Relaxed point defects in Zr4CN3 (R-3m)

Each is one defect in a periodic cell, named by the atoms that it adds and removes. Nearby atoms may have rearranged, and its site needn't be the most stable one. Unless it was free, the lattice is the bulk crystal's, which may come from another functional.

One Zr vacancy (C9N27Zr35), relaxed in r2SCAN:
71
Lattice="9.8 0 0 -4.9 -8.4871 0 13.0667 7.5441 -10.6716" pbc="T T T"
C 8.164 -0.945 -10.666
C 11.432 -0.942 -10.67
C 9.8 1.885 -10.67
C 16.339 1.88 -10.657
C 14.698 4.723 -10.657
C 17.971 4.717 -10.651
Zr 11.446 0.95 -9.373
Zr 14.69 0.952 -9.381
Zr 13.069 3.759 -9.381
Zr 6.563 -1.869 -9.289
Zr 9.774 -1.869 -9.293
Zr 13.065 -1.878 -9.338
Zr 8.169 0.912 -9.293
Zr 9.807 3.767 -9.338
Zr 16.328 3.769 -9.327
N 4.902 -2.828 -7.951
N 16.244 0.049 -8.002
N 9.89 0.052 -8.004
N 13.065 5.556 -8.002
N 11.432 -2.832 -7.947
N 13.068 0 -7.944
N 8.164 2.83 -7.947
N 11.434 2.83 -7.944
N 14.701 2.83 -7.944
Zr 6.574 -3.707 -6.654
Zr 9.755 -3.705 -6.657
Zr 4.976 -0.94 -6.654
Zr 11.36 -0.94 -6.659
Zr 6.568 1.813 -6.657
Zr 9.767 1.821 -6.659
Zr 13.065 1.885 -6.675
Zr 3.273 -3.769 -6.62
N 6.456 -1.931 -5.272
N 9.877 -1.926 -5.274
N 13.063 -1.873 -5.346
N 11.435 0.944 -5.341
N 14.696 0.95 -5.348
N 8.171 1.03 -5.274
N 9.809 3.762 -5.346
N 13.07 3.765 -5.348
N 16.324 3.767 -5.346
Zr 8.164 -2.787 -4.084
Zr 6.568 -0.023 -4.084
Zr 9.758 -0.024 -4.086
Zr 3.264 -5.615 -3.979
Zr 1.669 -2.853 -3.979
Zr 4.86 -2.852 -3.983
Zr 13.073 -0.013 -4.029
Zr 11.425 2.841 -4.029
Zr 14.708 2.833 -4.034
N 3.275 -3.767 -2.661
N 6.54 -3.768 -2.726
N 9.786 -3.763 -2.734
N 4.906 -0.939 -2.726
N 8.171 -0.941 -2.72
N 11.424 -0.934 -2.727
N 6.534 1.87 -2.734
N 9.803 1.873 -2.727
N 13.061 1.883 -2.737
Zr 3.272 -7.55 -1.322
Zr -3.268 -7.545 -1.313
Zr 1.642 -4.71 -1.337
Zr 4.89 -4.713 -1.309
Zr 8.166 -4.716 -1.342
Zr -0.003 -1.879 -1.322
Zr 3.263 -1.896 -1.309
Zr 6.54 -1.882 -1.332
Zr 4.899 0.943 -1.342
C -0.006 -5.662 -0.025
C 8.165 -2.822 -0.005
C 6.538 -0.005 -0.005

One N vacancy (C9N26Zr36), relaxed in r2SCAN:
71
Lattice="9.8 0 0 -4.9 -8.4871 0 13.0667 7.5441 -10.6716" pbc="T T T"
C 11.432 -0.944 -10.67
C 9.799 1.885 -10.67
C 17.969 4.716 -10.667
Zr 11.435 0.944 -9.363
Zr 16.334 3.772 -9.358
Zr 21.233 6.601 -9.374
Zr 9.798 -1.877 -9.338
Zr 13.074 -1.874 -9.341
Zr 8.173 0.936 -9.338
Zr 14.693 0.936 -9.349
Zr 9.814 3.772 -9.341
Zr 13.057 3.769 -9.349
N 4.896 -2.831 -7.957
N 8.167 -2.832 -7.957
N 11.434 -2.836 -7.956
N 6.53 0.002 -7.957
N 9.802 0.001 -7.959
N 8.161 2.833 -7.956
N 13.067 0.005 -7.943
N 11.438 2.826 -7.943
N 14.699 2.829 -7.943
Zr 13.066 1.886 -6.653
Zr 3.263 -3.774 -6.632
Zr 6.534 -3.754 -6.649
Zr 9.802 -3.753 -6.64
Zr 4.916 -0.952 -6.649
Zr 11.414 -0.952 -6.648
Zr 8.169 -0.942 -6.603
Zr 6.551 1.879 -6.64
Zr 9.783 1.874 -6.648
N 4.902 -4.713 -5.338
N 3.27 -1.885 -5.338
N 6.516 -1.896 -5.345
N 9.815 -1.896 -5.349
N 14.687 0.948 -5.344
N 8.166 0.961 -5.349
N 11.447 0.951 -5.345
N 6.533 3.772 -5.336
N 13.065 3.759 -5.344
Zr 8.167 -2.874 -4.063
Zr 6.494 0.023 -4.063
Zr 9.838 0.022 -4.068
Zr 0.02 -5.647 -4.015
Zr 6.513 -5.65 -4.01
Zr 4.921 -2.817 -4.013
Zr 11.41 -2.816 -4.021
Zr 3.263 -0.022 -4.01
Zr 8.167 2.802 -4.021
N 3.267 -3.772 -2.732
N 6.529 -3.779 -2.71
N 9.806 -3.778 -2.709
N 4.892 -0.944 -2.71
N 11.442 -0.945 -2.704
N 6.531 1.894 -2.709
N 9.803 1.895 -2.704
N 13.066 1.885 -2.73
Zr 3.266 -7.479 -1.304
Zr 1.617 -4.724 -1.331
Zr 4.915 -4.723 -1.332
Zr 8.167 -4.696 -1.328
Zr 0.056 -1.919 -1.304
Zr 3.267 -1.869 -1.332
Zr 6.478 -1.918 -1.304
Zr 4.917 0.933 -1.328
Zr 11.415 0.932 -1.329
C 0 -5.658 -0.001
C 3.268 -5.661 0
C 1.631 -2.826 0
C 8.166 -2.829 -0.002
C 6.534 -0.001 -0.002
C 9.802 0.001 -0.005
